Relaxed structures from a DFT study of interstitial O in a stack of amorphous Al2O3 between Mo(110) electrodes with 6.2 more O per nm²

They can include metastable forms and reference structures, such as a clean host or a free molecule. Learned potentials proposed many of the starting structures, and made any amorphous part.

A periodic cell (Al66Mo80O113), relaxed in HSE06:
259
Lattice="10.3305 0 0 -0.961 10.8722 0 -0.2995 -0.2662 28.168" pbc="T T T"
Mo 1.6 2.45 0.037
Mo 9.386 2.947 0.043
Mo 6.491 3.808 0.006
Mo 0.968 7.784 0.033
Mo 6.904 1.133 0.138
Mo 4.25 1.673 0.138
Mo 1.008 5.258 0.105
Mo 8.802 5.822 0.073
Mo 3.45 9.933 0.113
Mo 0.822 10.618 0.127
Mo 3.606 7.244 0.206
Mo -0.438 9.582 2.144
Mo 2.944 0.722 2.221
Mo 7.937 2.019 2.226
Mo 2.682 3.436 2.182
Mo 7.69 4.805 2.212
Mo 5.069 5.431 2.245
Mo 2.431 6.136 2.216
Mo -0.216 6.889 2.244
Mo 7.453 7.527 2.196
Mo 4.834 8.167 2.213
Mo 7.27 10.177 2.155
Mo 0.291 1.405 2.26
Mo 5.32 2.733 2.259
Mo -0.005 4.082 2.261
Mo 2.152 8.882 2.277
Mo 4.621 10.826 2.266
Mo 9.406 0.388 4.414
Mo 1.495 2.422 4.445
Mo 3.899 4.452 4.432
Mo 6.293 6.5 4.421
Mo 3.644 7.181 4.445
Mo 0.997 7.869 4.404
Mo 8.671 8.561 4.445
Mo 0.752 10.572 4.45
Mo 6.809 1.07 4.47
Mo 4.15 1.73 4.463
Mo 9.173 3.132 4.455
Mo 6.543 3.752 4.459
Mo 1.238 5.169 4.457
Mo 8.92 5.819 4.473
Mo 6.05 9.226 4.465
Mo 3.43 9.888 4.456
Mo 0.284 1.437 6.645
Mo 2.692 3.43 6.643
Mo 5.073 5.445 6.62
Mo 2.43 6.131 6.64
Mo 7.493 7.57 6.607
Mo -0.464 9.581 6.599
Mo 2.955 0.693 6.698
Mo 7.981 2.044 6.705
Mo 5.371 2.703 6.687
Mo 0.027 4.116 6.695
Mo 7.71 4.82 6.679
Mo -0.238 6.869 6.708
Mo 4.856 8.144 6.689
Mo 2.199 8.848 6.699
Mo 7.229 10.251 6.706
Mo 5.606 -0.046 6.772
Mo 8.806 5.973 8.729
Mo 9.683 0.544 8.827
Mo 3.894 4.33 8.844
Mo 1.332 5.133 8.84
Mo 6.132 6.27 8.776
Mo 0.983 8.009 8.754
Mo 0.865 10.586 8.817
Mo 4.205 1.653 8.858
Mo 1.579 2.414 8.889
Mo 9.224 3.338 8.883
Mo 6.604 3.602 8.915
Mo 6.019 8.822 8.883
Mo 8.692 8.824 8.887
Mo 3.537 9.768 8.921
Mo 3.566 7.142 9.023
Mo 6.826 1.208 9.203
O 7.232 10.311 9.931
O 7.518 7.379 9.984
O 2.614 1.124 10.127
O -0.317 5.019 10.077
O 4.957 0.368 10.246
O -0.048 2.157 10.246
O 2.323 3.878 10.237
O 4.623 5.765 10.192
O 1.702 6.693 10.157
O 4.481 8.548 10.343
O 6.498 4.242 10.908
O 7.374 1.459 11.315
Al 0.244 6.532 11.391
Al 3.569 0.405 11.616
Al 5.312 5.267 11.825
Al 7.665 7.38 11.823
Al 7.203 10.64 11.767
Al 2.74 3.35 11.863
Al 7.326 3.085 11.982
O 8.233 9.023 11.974
O 3.97 2.094 12.127
Al -0.115 2.16 12.063
O 0.449 8.182 12.057
O 8.932 6.236 12.154
O 5.979 6.906 12.264
O 1.127 10.474 12.288
O 9.748 0.495 12.362
Al 4.768 8.373 12.44
O 9.009 3.417 12.454
O 3.2 7.361 12.543
O 3.715 4.691 12.583
Al -0.54 9.765 12.551
O 3.442 9.94 12.592
O 5.865 9.909 12.626
O 0.94 5.514 12.665
Al 2.003 8.809 12.691
O 1.396 2.767 12.851
O 6.133 3.763 13.265
Al 9.565 4.929 13.37
Al 2.538 5.907 13.359
Al 4.768 2.611 13.642
Al 4.623 10.401 13.972
O 5.768 1.291 14.213
O 1.864 8.371 14.408
O 4.801 8.6 14.377
O -0.732 9.551 14.379
O 8.144 5.254 14.451
Al 1.796 3.266 14.703
O 3.427 2.467 14.776
O 0.102 4.134 14.789
Al 6.861 4.09 14.954
O 2.281 5.127 14.955
O 8.128 2.784 15.166
O 7.391 8.077 15.177
Al 0.337 8.472 15.257
O -0.3 6.85 15.422
Al 8.091 9.75 15.39
O 3.493 10.565 15.461
Al 8.172 6.542 15.635
O 6.135 5.883 15.786
Al 5.623 7.744 15.763
Al 2.918 8.95 15.752
Al 7.864 1.217 15.951
Al 4.759 1.526 15.971
O 5.53 3.385 15.963
O 1.039 2.385 16.124
Al 0.775 5.529 16.08
Al 9.631 3.174 16.196
O 3.91 7.679 16.477
O 1.299 9.113 16.638
O 6.325 0.946 16.841
O 8.961 9.297 17.018
O -0.436 4.652 17.175
Al 5.674 4.79 17.242
O 6.264 9.009 17.212
O 8.873 1.928 17.341
O 1.719 6.296 17.435
O 8.188 6.651 17.422
O 3.575 1.457 17.468
Al 1.803 1.744 17.547
Al 3.589 6.594 17.825
O 7.254 4.093 17.859
O 3.9 4.714 17.921
Al 7.745 8.284 17.851
Al 0.172 9.574 17.877
Al 5.603 10.467 17.963
O 5.442 6.499 18.198
O 1.24 0.335 18.377
Al 8.699 5.213 18.53
O 4.069 9.953 18.609
Al 7.815 2.478 18.708
Al 3.998 0.484 18.894
O 1.653 2.95 18.88
Al 1.091 6.769 19.032
O 7.394 0.542 19.235
Al 2.927 4.123 19.236
O 0.176 8.439 19.214
O 2.937 7.553 19.3
O -0.494 6.23 19.627
O 7.54 8.135 19.618
O 9.145 3.548 19.654
Al 6.246 6.771 19.706
O 2.012 10.277 19.882
O 2.058 5.457 20.019
O 7.477 5.61 19.977
O 4.931 1.294 20.079
Al 0.367 2.849 20.097
O 6.852 2.898 20.173
Al 3.289 9.092 20.173
Al 9.189 7.808 20.422
O 0.094 1.17 20.53
Al 1.439 -0.064 20.6
O 3.721 3.493 20.686
Al 6.41 0.405 20.765
O 4.895 6.596 20.832
Al 7.625 4.25 21.008
Al 3.115 6.525 20.983
Al 5.325 2.782 21.077
O 4.68 9.639 21.169
O -0.829 9.655 21.326
O 1.057 3.462 21.719
O 2.56 8.071 21.72
Al 9.434 0.397 21.796
O 6.873 10.492 21.867
O 2.168 0.537 22.044
O 6.043 4.359 21.983
O 6.027 1.524 22.21
Al 2.812 3.758 22.205
O 9.044 7.442 22.241
O 8.821 2.07 22.317
O 8.825 4.63 22.324
O 3.353 5.453 22.458
Al 5.233 5.872 22.497
Al 5.804 9.177 22.461
Al -0.383 3.356 22.737
O 6.16 7.474 22.777
Al -0.996 9.088 23.125
Al 7.343 1.958 23.232
O 3.62 2.599 23.306
Al 8.881 6.062 23.325
Al 3.117 0.826 23.382
Al 2.176 8.516 23.377
O -0.215 0.102 23.476
O 2.885 10.081 23.818
O 0.487 8.545 23.928
O 5.449 9.289 24.239
O 7.025 3.301 24.348
O 0.122 2.971 24.354
O -0.026 5.761 24.375
O 5.075 5.792 24.373
O 7.97 8.947 24.374
O 7.559 6.118 24.48
O 7.415 0.885 24.625
O 2.466 7.269 24.647
Al 6.637 7.717 24.583
Al 0.481 1.206 24.714
O 2.208 1.28 24.866
O 2.516 4.304 24.978
Al 4.179 10.237 25.031
Al 6.419 4.801 25.107
Al 3.438 5.841 25.079
Al 3.49 2.68 25.228
Al 7.536 10.494 25.209
O 4.848 1.123 25.299
Al 0.653 7.255 25.252
Al 0.758 4.407 25.352
Al 6.304 2.125 25.524
O 5.119 3.545 25.921
O 9.914 0.399 26.005
O 1.163 5.994 26.54
O 6.596 7.748 26.506
O -0.393 8.086 26.53
O 4.168 9.431 26.578
O 4.047 5.9 26.797
O 0.301 3.468 26.859
O 7.03 5.007 26.868
O 6.765 10.429 26.923
O 7.313 2.316 26.976
O 2.943 2.64 27.027
Mo 8.382 7.938 27.933
Mo 5.877 6.399 28
Mo 5.701 8.953 28.013
Mo 9.356 0.292 28.059
Mo 3.834 4.258 28.141
